Relaxed crystal structures

ZnMnO3 (R3c), relaxed in r2SCAN+U:
{"group": "R3c", "cell": {"a": 5.011, "c": 13.135}, "sites": [["Zn", "6a", 0, 0, 0.285], ["Mn", "6a", 0, 0, 0.0044], ["O", "18b", 0.0512, 0.3452, 0.0771]]}

NaBiMn2O6 (R3), relaxed in r2SCAN+U:
{"group": "R3", "cell": {"a": 5.34, "c": 12.994}, "sites": [["Bi", "3a", 0, 0, 0.28], ["Na", "3a", 0, 0, 0.7703], ["Mn", "3a", 0, 0, 0.013], ["Mn", "3a", 0, 0, 0.5139], ["O", "9b", 0.5686, 0.0018, 0.2578], ["O", "9b", 0.4394, 0.0127, 0.7529]]}

NaLaMn2O6 (R32), relaxed in r2SCAN+U:
{"group": "R32", "cell": {"a": 5.323, "c": 12.937}, "sites": [["Na", "3a", 0, 0, 0], ["La", "3b", 0, 0, 0.5], ["Mn", "6c", 0, 0, 0.2502], ["O", "9d", 0.4463, 0, 0], ["O", "9e", 0.5434, 0, 0.5]]}

CaPbMn2O6 (Pmn21), relaxed in r2SCAN+U:
{"group": "Pmn2_1", "cell": {"a": 7.607, "b": 5.411, "c": 5.37}, "sites": [["Ca", "2a", 0, 0.2103, 0], ["Pb", "2a", 0, 0.7179, 0.4862], ["Mn", "4b", 0.2491, 0.2514, 0.4916], ["O", "2a", 0, 0.2662, 0.5656], ["O", "2a", 0, 0.7666, 0.9226], ["O", "4b", 0.2109, 0.4626, 0.2034], ["O", "4b", 0.2144, 0.9657, 0.277]]}
